Relaxed structures: Mn2AlAs3

In Mn2AlAs3 at 9 GPa, every As atom was replaced by P, Sb or Bi. Each began in the structure of Mn2AlAs3, and the atoms and the lattice relaxed at 9 GPa within its symmetry.

Mn2AlAs3 (P-6m2), at 9 GPa, relaxed in PBEsol (VASP):
{"group": "P-6m2", "cell": {"a": 3.755, "c": 7.06}, "sites": [["Al", "1f", "2/3", "1/3", 0.5], ["As", "1a", 0, 0, 0], ["As", "2h", "1/3", "2/3", 0.2918], ["Mn", "2i", "2/3", "1/3", 0.1608]]}

Mn2AlP3 (P-6m2), at 9 GPa, relaxed in PBEsol (VASP):
{"group": "P-6m2", "cell": {"a": 3.53, "c": 6.994}, "sites": [["Al", "1f", "2/3", "1/3", 0.5], ["Mn", "2i", "2/3", "1/3", 0.163], ["P", "1a", 0, 0, 0], ["P", "2h", "1/3", "2/3", 0.2933]]}

Mn2AlSb3 (P-6m2), at 9 GPa, relaxed in PBEsol (VASP):
{"group": "P-6m2", "cell": {"a": 4.132, "c": 7.136}, "sites": [["Al", "1f", "2/3", "1/3", 0.5], ["Mn", "2i", "2/3", "1/3", 0.1594], ["Sb", "1a", 0, 0, 0], ["Sb", "2h", "1/3", "2/3", 0.2873]]}

Mn2AlBi3 (P-6m2), at 9 GPa, spin-polarized, relaxed in PBEsol (VASP):
{"group": "P-6m2", "cell": {"a": 4.33, "c": 7.651}, "sites": [["Al", "1f", "2/3", "1/3", 0.5], ["Bi", "1a", 0, 0, 0], ["Bi", "2h", "1/3", "2/3", 0.2925], ["Mn", "2i", "2/3", "1/3", 0.1694]]}
